Relaxed structures from a DFT study of the reaction Si3H8(g) → Si2H5* + SiH3* (dissociative adsorption) at the two atoms of one dimer (bare Ge and bare Ge) on otherwise Cl-covered Ge(001)-2×1

They can include metastable forms and reference structures, such as a clean host or a free molecule. Learned potentials proposed many of the starting structures, and made any amorphous part.

A slab (Cl14Ge112H40Si3), relaxed in r2SCAN+rVV10 with the first 64 atoms held:
169
Lattice="16.001 0 0 0 16.001 0 0 0 27.5" pbc="T T F"
H 2 0.829 6
H 6 0.829 6
H 10.001 0.829 6
H 14.001 0.829 6
H 2 3.171 6
H 6 3.171 6
H 10.001 3.171 6
H 14.001 3.171 6
H 2 4.829 6
H 6 4.829 6
H 10.001 4.829 6
H 14.001 4.829 6
H 2 7.171 6
H 6 7.171 6
H 10.001 7.171 6
H 14.001 7.171 6
H 2 8.83 6
H 6 8.83 6
H 10.001 8.83 6
H 14.001 8.83 6
H 2 11.172 6
H 6 11.172 6
H 10.001 11.172 6
H 14.001 11.172 6
H 2 12.83 6
H 6 12.83 6
H 10.001 12.83 6
H 14.001 12.83 6
H 2 15.172 6
H 6 15.172 6
H 10.001 15.172 6
H 14.001 15.172 6
Ge 2 2 7
Ge 6 2 7
Ge 10.001 2 7
Ge 14.001 2 7
Ge 2 6 7
Ge 6 6 7
Ge 10.001 6 7
Ge 14.001 6 7
Ge 2 10.001 7
Ge 6 10.001 7
Ge 10.001 10.001 7
Ge 14.001 10.001 7
Ge 2 14.001 7
Ge 6 14.001 7
Ge 10.001 14.001 7
Ge 14.001 14.001 7
Ge 0 2 8.414
Ge 4 2 8.414
Ge 8.001 2 8.414
Ge 12.001 2 8.414
Ge 0 6 8.414
Ge 4 6 8.414
Ge 8.001 6 8.414
Ge 12.001 6 8.414
Ge 0 10.001 8.414
Ge 4 10.001 8.414
Ge 8.001 10.001 8.414
Ge 12.001 10.001 8.414
Ge 0 14.001 8.414
Ge 4 14.001 8.414
Ge 8.001 14.001 8.414
Ge 12.001 14.001 8.414
Ge 4.026 0 9.819
Ge 7.973 0 9.819
Ge 12.034 0 9.817
Ge 15.976 0.001 9.821
Ge 4.034 4.002 9.824
Ge 7.979 4.001 9.825
Ge 12.029 4 9.822
Ge 15.97 4.003 9.827
Ge 4.03 8.001 9.822
Ge 7.974 7.999 9.822
Ge 12.024 8 9.823
Ge 15.971 8 9.822
Ge 4.029 11.999 9.825
Ge 7.973 12.001 9.821
Ge 12.024 11.999 9.824
Ge 15.968 12 9.824
Ge 10.006 15.999 11.144
Ge 2.001 0.001 11.159
Ge 2.003 4.001 11.156
Ge 10.007 4.004 11.163
Ge 2 8.001 11.155
Ge 9.997 7.994 11.162
Ge 1.997 12.001 11.157
Ge 9.996 11.993 11.161
Ge 5.997 0.001 11.301
Ge 14.005 0.002 11.305
Ge 6.008 4.009 11.313
Ge 13.994 4.009 11.318
Ge 6.002 7.999 11.309
Ge 13.999 8 11.309
Ge 6.005 11.995 11.312
Ge 13.993 11.995 11.314
Ge 2.004 2.002 12.534
Ge 10.009 1.992 12.519
Ge 2.006 6.001 12.531
Ge 10.007 6 12.546
Ge 1.993 10 12.531
Ge 9.985 9.992 12.535
Ge 2 14.001 12.534
Ge 10.005 14.004 12.519
Ge 6.002 2 12.755
Ge 14.001 2.001 12.762
Ge 6.028 6.008 12.777
Ge 13.978 6.012 12.782
Ge 6.015 9.994 12.772
Ge 13.977 9.992 12.773
Ge 5.999 14.003 12.755
Ge 14.001 14.003 12.759
Ge 0.091 2.002 14.074
Ge 3.917 2.002 14.076
Ge 8.096 2.002 14.051
Ge 11.912 2.004 14.072
Ge 0.087 5.997 14.065
Ge 3.923 6.001 14.071
Ge 8.118 6.064 14.1
Ge 11.89 6.064 14.117
Ge 11.878 9.947 14.08
Ge 0.077 10.001 14.074
Ge 3.913 10.006 14.065
Ge 8.099 9.955 14.103
Ge 0.088 14.002 14.076
Ge 3.913 14.003 14.074
Ge 8.092 14.015 14.054
Ge 11.912 14.008 14.067
Ge 0.741 0.001 15.329
Ge 3.262 0.002 15.33
Ge 8.737 0.006 15.321
Ge 11.258 0.004 15.327
Ge 0.742 4.003 15.327
Ge 3.266 4.006 15.329
Ge 8.737 4.004 15.294
Ge 11.257 4.015 15.306
Ge 0.744 7.995 15.313
Ge 3.258 8.006 15.311
Ge 0.736 11.998 15.329
Ge 3.26 12.001 15.325
Ge 8.746 12.004 15.276
Ge 11.262 11.989 15.281
Ge 8.729 8.015 15.47
Ge 11.247 8.022 15.464
Cl 8.032 3.816 17.329
Cl 4.018 4.025 17.348
Cl 11.956 3.972 17.35
Cl 15.993 4.002 17.346
Cl 4.012 12 17.346
Cl 8.061 12.048 17.326
Cl 11.952 11.983 17.332
Cl 15.99 11.983 17.349
Cl 7.987 15.972 17.338
Cl 11.995 15.991 17.35
Cl 0.001 0 17.35
Cl 4.001 0.002 17.352
H 6.717 6.642 17.375
Cl 0.056 7.956 17.359
Cl 3.944 8.04 17.361
Si 7.867 7.537 17.659
Si 12.038 8.234 17.715
H 13.277 9.039 17.702
H 8.971 6.715 18.228
H 12.268 6.889 18.286
H 10.959 8.939 18.449
H 6.173 10.056 18.679
Si 7.238 9.176 19.204
H 8.413 9.959 19.651
H 6.712 8.389 20.351
